Relaxed point defects in Ga4KNa3O8 (P-4)

Each is one defect in a periodic cell, named by the atoms that it adds and removes. Nearby atoms may have rearranged, and its site needn't be the most stable one. Unless it was free, the lattice is the bulk crystal's, which may come from another functional.

Zn in place of one Ga atom (Ga15K4Na12O32Zn, charge -1), relaxed in r2SCAN:
64
Lattice="-10.6434 0 0 0 -10.6434 0 -5.3217 -5.3217 7.5713" pbc="T T T"
Ga -5.36 -10.629 0.002
Ga -5.285 -5.331 0.003
Na -2.603 -7.989 0.247
Na -8.037 -7.973 0.256
O -9.686 -9.426 0.922
O -4.435 -9.315 0.916
O -6.209 -6.645 0.919
O -0.962 -6.537 0.921
O -9.727 -3.958 0.871
O -4.384 -3.983 0.897
O -0.919 -1.363 0.866
O -6.258 -1.335 0.896
Na -2.677 -10.672 1.663
Na -7.967 -5.285 1.663
Na -7.968 -10.664 1.803
Zn -10.644 -7.98 1.824
Na -2.678 -5.301 1.81
Ga -10.643 -2.659 1.82
Ga -5.321 -2.659 1.808
Ga -5.322 -7.981 1.854
O -12.216 -8.847 2.632
O -9.073 -7.116 2.631
O -9.245 -12.479 2.721
O -3.921 -12.452 2.68
O -12.04 -3.48 2.723
O -6.724 -3.508 2.678
O -6.686 -8.846 2.755
O -3.963 -7.116 2.763
K -10.66 -10.563 3.64
K -10.631 -5.4 3.641
Ga -2.662 -13.271 3.769
Ga -7.972 -7.981 3.79
Ga -2.673 -7.984 3.792
Ga -7.982 -2.69 3.768
K -5.27 -10.643 3.872
K -5.381 -5.318 3.873
O -7.141 -12.082 4.835
O -12.456 -11.997 4.807
O -8.833 -3.967 4.804
O -3.505 -3.884 4.829
O -8.827 -9.256 4.859
O -12.462 -6.71 4.863
O -14.124 -9.18 4.972
O -7.166 -6.785 4.972
Ga -7.975 -10.675 5.72
Ga -13.314 -5.288 5.719
Na -10.643 -13.302 5.827
Ga -13.279 -10.636 5.759
Na -10.644 -7.98 5.813
Na -5.321 -7.98 5.821
Ga -8.009 -5.326 5.757
Na -5.319 -13.302 5.972
O -6.601 -9.736 6.541
O -14.687 -6.225 6.543
O -6.682 -15.057 6.679
O -12.006 -15.026 6.676
O -9.285 -11.577 6.677
O -14.605 -11.546 6.684
O -11.935 -9.736 6.674
O -9.353 -6.223 6.673
Na -13.326 -7.963 7.436
Na -7.961 -8 7.434
Ga -5.33 -10.629 7.563
Ga -5.317 -5.333 7.561

Zn in place of one Ga atom (Ga15K4Na12O32Zn, charge +1, atomic moments summing to 1.8 μB), relaxed in r2SCAN:
64
Lattice="-10.6434 0 0 0 -10.6434 0 -5.3217 -5.3217 7.5713" pbc="T T T"
Ga -5.351 -10.643 0.018
Na -7.98 -7.985 0.002
Ga -10.62 -5.322 0.019
Na -2.659 -2.663 0.005
O -9.741 -9.332 0.871
O -4.412 -9.334 0.935
O -6.227 -6.63 0.874
O -0.922 -6.639 0.922
O -9.726 -3.993 0.938
O -4.412 -3.984 0.901
O -6.243 -1.335 0.926
O -0.909 -1.337 0.9
Na -7.936 -5.285 1.65
Na -8.034 -10.688 1.654
Na -2.649 -10.669 1.779
Ga -10.684 -8.028 1.76
Ga -5.292 -7.937 1.764
Na -2.681 -5.301 1.777
Ga -10.646 -2.654 1.848
Ga -5.321 -2.668 1.846
O -6.793 -8.801 2.528
O -9.183 -7.178 2.544
O -9.242 -12.458 2.728
O -3.928 -12.462 2.721
O -12.047 -8.824 2.713
O -3.93 -7.142 2.719
O -12.046 -3.499 2.717
O -6.727 -3.509 2.72
K -5.358 -10.604 3.725
K -10.615 -5.363 3.705
Zn -7.98 -7.99 3.772
Ga -2.664 -7.983 3.789
Ga -7.983 -2.664 3.784
Ga -2.665 -2.661 3.779
K -10.61 -10.615 3.862
K -5.367 -5.352 3.869
O -12.469 -12.043 4.844
O -12.455 -6.727 4.847
O -3.502 -3.926 4.84
O -7.143 -12.054 4.87
O -3.51 -9.239 4.851
O -8.826 -3.928 4.857
O -8.793 -9.187 5.008
O -7.18 -6.799 5.017
Ga -13.312 -10.647 5.722
Ga -13.296 -5.319 5.718
Na -10.671 -13.317 5.786
Na -5.291 -13.289 5.801
Ga -7.938 -10.677 5.804
Ga -8.027 -5.293 5.802
Na -5.281 -8.029 5.913
Na -10.677 -7.937 5.912
O -6.63 -15.057 6.625
O -9.334 -11.553 6.634
O -11.973 -9.723 6.63
O -14.632 -6.24 6.634
O -11.976 -15.056 6.659
O -14.628 -11.55 6.671
O -6.628 -9.736 6.685
O -9.328 -6.226 6.7
Ga -10.645 -10.614 7.55
Ga -5.322 -5.351 7.548
Na -7.984 -13.305 7.553
Na -13.304 -7.985 7.569

Zn in place of one Ga atom (Ga15K4Na12O32Zn, charge +3), loosely relaxed in r2SCAN:
64
Lattice="-10.6434 0 0 0 -10.6434 0 -5.3217 -5.3217 7.5713" pbc="T T T"
Zn -0.246 -10.712 0.127
Na -7.951 -2.728 0.232
O -9.268 -9.702 0.474
O -1.004 -6.67 0.841
O -4.42 -4 0.834
O -1.046 -1.548 0.836
O -6.177 -1.299 0.803
O -9.771 -4.06 0.94
O -4.378 -9.358 1.01
O -6.196 -6.656 0.97
Na -7.995 -5.365 1.643
Na -2.678 -5.27 1.71
Ga -5.318 -2.65 1.728
Na -2.697 -10.729 1.778
Ga -5.296 -8 1.865
Ga -10.701 -2.753 1.851
Na -7.819 -10.762 1.956
Ga -10.839 -7.788 1.979
O -9.21 -7.292 2.513
O -6.824 -3.427 2.503
O -9.325 -12.482 2.691
O -3.889 -7.133 2.722
O -3.92 -1.91 2.673
O -12.05 -8.82 2.806
O -6.689 -8.835 2.774
O -12.04 -3.56 2.846
K -5.365 -5.241 3.607
Ga -7.996 -2.647 3.701
K -5.246 -10.694 3.771
Ga -7.992 -7.992 3.763
Ga -2.711 -2.687 3.82
K -10.649 -10.644 3.91
Ga -2.727 -7.966 3.866
K -10.582 -5.405 3.923
O -7.191 -12.004 4.749
O -7.156 -6.685 4.786
O -8.746 -3.898 4.821
O -12.553 -12.035 4.86
O -8.834 -9.157 4.91
O -3.551 -9.208 4.939
O -3.569 -3.924 4.911
O -12.615 -6.744 5.047
Na -10.594 -13.236 5.569
Ga -8.009 -10.634 5.702
Na -5.477 -8.084 5.707
Ga -7.971 -5.312 5.727
Ga -13.166 -5.153 5.75
Ga -13.361 -10.638 5.776
Na -5.367 -13.313 5.863
Na -10.738 -7.98 6.003
O -11.759 -14.916 6.502
O -9.369 -11.556 6.561
O -6.681 -9.766 6.641
O -9.32 -6.218 6.582
O -6.74 -14.992 6.726
O -14.673 -11.588 6.672
O -12.033 -9.769 6.718
Na -8.07 -8.039 7.382
O -14.206 -5.638 7.361
Ga -10.583 -15.9 7.53
Na -8.11 -13.288 7.541
Na -13.167 -13.222 7.469
Ga -5.353 -10.656 7.538
Ga -10.661 -10.683 7.552

Zn in place of one Ga atom (Ga15K4Na12O32Zn, atomic moments summing to 0.9 μB), relaxed in r2SCAN:
64
Lattice="-10.6434 0 0 0 -10.6434 0 -5.3217 -5.3217 7.5713" pbc="T T T"
Ga -10.64 -5.322 0.009
Na -2.701 -7.937 0.126
Na -7.928 -2.714 0.161
O -9.702 -9.176 0.746
O -0.935 -1.479 0.743
O -4.42 -9.326 0.915
O -6.231 -6.642 0.917
O -0.924 -6.613 0.95
O -4.401 -4 0.914
O -6.211 -1.31 0.919
O -9.717 -4.038 0.961
Na -2.614 -10.664 1.586
Na -8.021 -10.617 1.593
Ga -10.643 -7.976 1.8
Ga -5.337 -7.994 1.823
Na -7.991 -5.371 1.759
Na -2.646 -5.277 1.766
Ga -10.639 -2.672 1.808
Ga -5.294 -2.646 1.82
O -6.743 -3.482 2.638
O -3.889 -12.467 2.704
O -9.245 -12.447 2.685
O -12.032 -8.836 2.69
O -6.744 -8.818 2.704
O -9.245 -7.188 2.736
O -3.898 -7.159 2.654
O -12.034 -3.46 2.749
K -5.324 -5.319 3.717
Ga -7.972 -2.651 3.747
Ga -13.314 -13.297 3.82
K -5.321 -10.647 3.786
Ga -7.966 -7.99 3.815
Ga -2.664 -7.996 3.752
K -10.642 -5.329 3.784
K -10.64 -10.645 3.853
O -12.506 -6.72 4.833
O -8.777 -3.933 4.817
O -12.477 -12.069 4.926
O -7.145 -12.078 4.868
O -8.801 -9.221 4.918
O -3.491 -9.223 4.858
O -7.124 -6.72 4.882
O -3.514 -3.929 4.88
Ga -7.966 -10.667 5.745
Ga -13.313 -10.624 5.748
Na -10.59 -13.318 5.799
Na -10.688 -7.971 5.811
Ga -13.292 -5.317 5.765
Ga -7.988 -5.325 5.76
Na -5.334 -13.354 5.991
Na -5.289 -7.94 5.976
O -11.926 -15.037 6.609
O -6.628 -9.749 6.643
O -9.354 -6.244 6.61
O -9.321 -11.558 6.65
O -14.645 -11.54 6.655
O -11.961 -9.728 6.653
O -6.788 -15.03 6.817
O -14.486 -6.262 6.824
Na -13.245 -13.255 7.426
Na -8.029 -8.033 7.414
Ga -10.64 -10.643 7.57
Zn -15.962 -5.328 7.57
Ga -10.64 -5.318 7.557

Zn in place of one Ga atom (Ga15K4Na12O32Zn, charge +2, atomic moments summing to 0.9 μB), loosely relaxed in r2SCAN:
64
Lattice="-10.6434 0 0 0 -10.6434 0 -5.3217 -5.3217 7.5713" pbc="T T T"
Zn -0.256 -10.719 0.127
Na -7.937 -2.743 0.258
O -9.266 -9.713 0.452
O -1.009 -6.669 0.848
O -4.423 -4.001 0.84
O -1.046 -1.554 0.842
O -6.181 -1.295 0.816
O -4.374 -9.354 1.008
O -6.196 -6.655 0.97
O -9.772 -4.069 0.955
Na -7.984 -5.369 1.647
Na -2.687 -5.263 1.71
Ga -5.315 -2.653 1.741
Na -2.705 -10.734 1.783
Ga -5.3 -7.998 1.864
Ga -10.697 -2.76 1.866
Na -7.818 -10.764 1.962
Ga -10.848 -7.785 1.987
O -9.215 -7.303 2.521
O -6.817 -3.437 2.513
O -9.329 -12.471 2.693
O -3.888 -7.134 2.723
O -3.924 -1.895 2.681
O -12.057 -8.823 2.807
O -6.694 -8.837 2.766
O -12.036 -3.569 2.86
K -5.358 -5.241 3.597
Ga -7.99 -2.638 3.692
Ga -2.71 -13.316 3.813
K -5.253 -10.687 3.764
Ga -7.981 -7.997 3.772
K -10.651 -10.642 3.92
Ga -2.742 -7.972 3.874
K -10.565 -5.406 3.926
O -7.186 -11.993 4.735
O -7.145 -6.676 4.777
O -8.739 -3.892 4.819
O -12.55 -12.032 4.861
O -8.838 -9.154 4.913
O -3.565 -9.207 4.945
O -3.564 -3.922 4.909
O -12.602 -6.742 5.033
Na -10.592 -13.231 5.567
Ga -8.014 -10.64 5.695
Na -5.492 -8.094 5.702
Ga -7.97 -5.313 5.719
Ga -13.153 -5.149 5.735
Na -5.378 -13.299 5.828
Ga -13.362 -10.638 5.775
Na -10.732 -7.987 6.018
O -11.752 -14.918 6.501
O -9.376 -11.555 6.555
O -6.687 -9.771 6.646
O -9.316 -6.214 6.583
O -6.735 -14.984 6.72
O -14.68 -11.592 6.67
O -12.036 -9.769 6.715
O -14.2 -5.646 7.345
Na -13.157 -13.215 7.449
Na -8.078 -8.045 7.386
Ga -10.58 -15.906 7.539
Na -8.119 -13.28 7.531
Ga -5.351 -10.654 7.538
Ga -10.66 -10.679 7.551
